Relaxed structures from a DFT study of a vacancy of W in free-standing monolayer 2H-WS2

They can include metastable forms and reference structures, such as a clean host or a free molecule. Learned potentials proposed many of the starting structures, and made any amorphous part.

A slab (S72W35, charge -2, net moment 2 μB), relaxed in rev-vdW-DF2:
107
Lattice="19.0394 0 0 -9.5197 16.4886 0 0 0 19" pbc="T T F"
S 3.136 1.811 7.948
S 6.338 1.83 7.928
S 9.519 1.832 7.927
S 12.701 1.83 7.926
S 15.906 1.811 7.945
S 0.001 1.901 7.946
S -1.589 4.62 7.925
S 1.591 4.619 7.927
S 4.754 4.574 7.929
S 7.931 4.579 7.928
S 11.108 4.579 7.927
S 14.286 4.574 7.926
S -3.172 7.34 7.922
S 0 7.348 7.92
S 3.173 7.34 7.923
S 6.346 7.328 7.927
S 9.52 7.33 7.927
S 12.693 7.328 7.926
S -4.749 10.071 7.922
S -1.582 10.079 7.922
S 1.582 10.079 7.922
S 4.749 10.07 7.922
S 7.935 10.084 7.926
S 11.105 10.084 7.926
S -6.313 12.801 7.925
S -3.156 12.815 7.92
S 0 12.82 7.922
S 3.155 12.814 7.919
S 6.312 12.8 7.923
S 9.52 12.868 7.944
S -7.868 15.535 7.938
S 7.868 15.534 7.936
S -4.723 15.556 7.926
S -1.577 15.566 7.923
S 1.576 15.566 7.922
S 4.722 15.556 7.923
W 4.745 2.739 9.502
W 7.93 2.745 9.501
W 11.11 2.745 9.5
W 14.296 2.739 9.499
W -1.544 2.789 9.501
W 1.547 2.789 9.504
W -3.179 5.518 9.499
W 0 5.531 9.501
W 3.179 5.519 9.502
W 6.343 5.494 9.501
W 9.52 5.496 9.5
W 12.697 5.494 9.499
W -4.756 8.247 9.499
W 4.756 8.247 9.5
W 7.933 8.249 9.5
W 11.107 8.249 9.499
W -1.585 8.255 9.5
W 1.585 8.255 9.501
W -6.33 10.976 9.5
W -3.163 10.988 9.5
W 0 10.992 9.5
W 3.163 10.988 9.5
W 6.33 10.976 9.499
W 9.52 11.011 9.499
W -4.73 13.723 9.501
W -1.578 13.734 9.501
W 1.578 13.734 9.5
W 4.73 13.723 9.498
W -7.878 13.756 9.498
W 7.877 13.755 9.497
W -6.331 16.434 9.502
W 6.332 16.432 9.497
W -3.151 16.482 9.501
W 0 16.484 9.5
W 3.151 16.482 9.499
S 3.137 1.81 11.057
S 6.339 1.83 11.075
S 9.521 1.832 11.073
S 12.702 1.83 11.072
S 15.904 1.809 11.053
S 0 1.909 11.066
S -1.591 4.621 11.075
S 1.59 4.621 11.077
S 4.754 4.575 11.075
S 7.932 4.579 11.073
S 11.109 4.579 11.072
S 14.286 4.574 11.072
S -3.173 7.34 11.078
S 0 7.349 11.081
S 3.173 7.341 11.079
S 6.347 7.329 11.074
S 9.52 7.331 11.072
S 12.693 7.328 11.072
S -4.75 10.071 11.078
S -1.582 10.079 11.079
S 1.583 10.079 11.079
S 4.75 10.071 11.078
S 7.935 10.085 11.072
S 11.104 10.084 11.072
S -6.315 12.801 11.074
S -3.156 12.814 11.081
S 0 12.82 11.079
S 3.157 12.815 11.08
S 6.314 12.802 11.073
S 9.519 12.869 11.052
S -7.871 15.537 11.059
S 7.873 15.537 11.055
S -4.723 15.555 11.076
S -1.576 15.566 11.079
S 1.577 15.566 11.078
S 4.724 15.556 11.073

A slab (S162W80, charge -2, net moment 2 μB), relaxed in r2SCAN+rVV10:
242
Lattice="28.5298 0 0 -14.2649 24.7075 0 0 0 19" pbc="T T F"
S 6.332 1.825 7.937
S 9.51 1.828 7.939
S 12.68 1.829 7.942
S 15.849 1.829 7.942
S 19.02 1.828 7.94
S 22.198 1.825 7.935
S 0.001 1.923 7.939
S -1.589 4.633 7.93
S 1.59 4.632 7.931
S 4.747 4.57 7.937
S 7.921 4.573 7.94
S 11.094 4.575 7.941
S 14.265 4.575 7.943
S 17.436 4.575 7.941
S 20.608 4.573 7.939
S 23.783 4.57 7.934
S -3.173 7.347 7.933
S 3.174 7.347 7.934
S 6.339 7.321 7.939
S 9.509 7.32 7.942
S 12.68 7.321 7.943
S 15.85 7.321 7.943
S 19.021 7.32 7.942
S 22.191 7.321 7.939
S 0.001 7.36 7.929
S -4.757 10.078 7.939
S -1.587 10.087 7.937
S 1.585 10.088 7.936
S 4.757 10.078 7.939
S 7.925 10.067 7.942
S 11.095 10.067 7.944
S 14.265 10.067 7.944
S 17.435 10.067 7.944
S 20.605 10.067 7.942
S -6.338 12.813 7.942
S -3.169 12.819 7.941
S 0 12.823 7.94
S 3.169 12.819 7.941
S 6.338 12.813 7.942
S 9.509 12.812 7.943
S 12.68 12.813 7.944
S 15.85 12.813 7.944
S 19.02 12.812 7.943
S -7.916 15.55 7.941
S -4.748 15.554 7.942
S -1.582 15.559 7.942
S 1.582 15.559 7.942
S 4.748 15.554 7.942
S 7.916 15.55 7.941
S 11.094 15.558 7.943
S 14.265 15.561 7.943
S 17.436 15.558 7.942
S -9.489 18.286 7.938
S -6.322 18.291 7.939
S -3.161 18.297 7.942
S 0 18.299 7.943
S 3.161 18.297 7.942
S 6.323 18.291 7.941
S 9.489 18.286 7.938
S 12.681 18.311 7.939
S 15.85 18.311 7.939
S -11.048 21.015 7.936
S -7.892 21.028 7.933
S -4.737 21.036 7.939
S -1.579 21.042 7.942
S 1.579 21.042 7.942
S 4.737 21.038 7.94
S 7.891 21.027 7.932
S 11.048 21.014 7.933
S -12.599 23.745 7.942
S 12.6 23.744 7.94
S -9.459 23.768 7.934
S -6.316 23.782 7.936
S -3.16 23.788 7.94
S 0 23.79 7.942
S 3.16 23.788 7.94
S 6.315 23.781 7.935
S 9.458 23.767 7.931
S 3.127 1.804 7.956
S 25.405 1.804 7.953
S 14.265 21.097 7.957
W 12.683 -0.002 9.504
W 15.846 -0.002 9.504
W 4.737 2.735 9.496
W 7.919 2.741 9.499
W 11.094 2.744 9.503
W 14.265 2.745 9.504
W 17.436 2.744 9.503
W 20.611 2.741 9.498
W 23.794 2.734 9.493
W -1.537 2.801 9.489
W 1.539 2.8 9.492
W -3.177 5.522 9.494
W 0 5.541 9.493
W 3.177 5.522 9.496
W 6.333 5.488 9.499
W 9.507 5.489 9.502
W 12.679 5.49 9.504
W 15.851 5.49 9.504
W 19.023 5.489 9.502
W 22.197 5.488 9.498
W -4.757 8.249 9.5
W 4.757 8.249 9.5
W 7.923 8.236 9.503
W 11.094 8.235 9.505
W 14.265 8.236 9.505
W 17.436 8.235 9.505
W 20.607 8.236 9.503
W -1.586 8.262 9.498
W 1.586 8.262 9.498
W -6.34 10.985 9.504
W -3.171 10.993 9.503
W 0 10.997 9.502
W 3.171 10.993 9.503
W 6.34 10.985 9.504
W 9.509 10.981 9.505
W 12.68 10.982 9.506
W 15.85 10.982 9.506
W 19.021 10.981 9.505
W -7.922 13.724 9.505
W -4.752 13.728 9.505
W -1.584 13.732 9.505
W 1.584 13.732 9.505
W 4.752 13.728 9.505
W 7.922 13.724 9.505
W 11.094 13.728 9.505
W 14.265 13.73 9.505
W 17.436 13.728 9.505
W -9.499 16.463 9.503
W -6.331 16.465 9.505
W -3.165 16.47 9.506
W 0 16.472 9.507
W 3.165 16.47 9.506
W 6.331 16.465 9.505
W 9.499 16.463 9.504
W 12.679 16.479 9.502
W 15.851 16.479 9.502
W -11.071 19.195 9.499
W -7.903 19.203 9.502
W -4.742 19.209 9.505
W -1.581 19.213 9.507
W 1.581 19.213 9.507
W 4.742 19.209 9.505
W 7.903 19.203 9.502
W 11.071 19.195 9.499
W 14.265 19.238 9.498
W -9.467 21.937 9.498
W 9.467 21.937 9.496
W -12.609 21.976 9.494
W -6.317 21.95 9.501
W -3.16 21.957 9.505
W 0 21.959 9.506
W 3.16 21.957 9.505
W 6.317 21.95 9.501
W 12.608 21.974 9.493
W -11.07 24.64 9.494
W 11.071 24.638 9.49
W -7.894 24.698 9.498
W -4.742 24.703 9.501
W 4.742 24.702 9.501
W 7.895 24.698 9.495
S 3.123 1.804 11.032
S 25.408 1.803 11.027
S 0 1.921 11.04
S 14.265 21.102 11.032
S -12.6 23.748 11.044
S 12.602 23.748 11.04
S 6.329 1.826 11.058
S 9.506 1.828 11.063
S 12.679 1.83 11.066
S 15.851 1.83 11.066
S 19.024 1.829 11.062
S 22.203 1.825 11.056
S -1.588 4.628 11.054
S 1.588 4.628 11.056
S 4.744 4.568 11.057
S 7.918 4.572 11.06
S 11.092 4.574 11.065
S 14.265 4.575 11.066
S 17.438 4.574 11.065
S 20.612 4.572 11.06
S 23.786 4.567 11.055
S -3.172 7.343 11.061
S 3.172 7.343 11.062
S 6.336 7.318 11.061
S 9.507 7.319 11.065
S 12.679 7.32 11.067
S 15.851 7.32 11.067
S 19.023 7.319 11.065
S 22.194 7.318 11.061
S 0 7.355 11.063
S -4.756 10.074 11.066
S -1.586 10.082 11.064
S 1.585 10.083 11.066
S 4.756 10.074 11.066
S 7.924 10.065 11.066
S 11.094 10.066 11.067
S 14.265 10.067 11.067
S 17.436 10.066 11.067
S 20.606 10.065 11.066
S -6.338 12.812 11.068
S -3.169 12.816 11.068
S 0 12.819 11.068
S 3.169 12.816 11.068
S 6.338 12.812 11.068
S 9.51 12.812 11.067
S 12.68 12.814 11.067
S 15.85 12.814 11.067
S 19.02 12.812 11.067
S -7.918 15.551 11.068
S -4.749 15.554 11.07
S -1.583 15.557 11.071
S 1.583 15.557 11.071
S 4.749 15.554 11.07
S 7.918 15.551 11.068
S 11.095 15.561 11.065
S 14.265 15.564 11.064
S 17.435 15.56 11.065
S -9.491 18.289 11.066
S -6.325 18.293 11.069
S -3.163 18.297 11.07
S 0 18.3 11.071
S 3.162 18.297 11.07
S 6.326 18.292 11.068
S 9.492 18.289 11.066
S 12.681 18.315 11.06
S 15.849 18.315 11.06
S -11.051 21.018 11.059
S -7.895 21.03 11.068
S -4.74 21.039 11.068
S -1.58 21.044 11.07
S 1.58 21.044 11.07
S 4.74 21.04 11.067
S 7.895 21.031 11.067
S 11.05 21.019 11.058
S -9.462 23.769 11.059
S -6.319 23.784 11.064
S -3.163 23.79 11.067
S 0 23.791 11.068
S 3.163 23.79 11.067
S 6.32 23.784 11.063
S 9.463 23.77 11.056
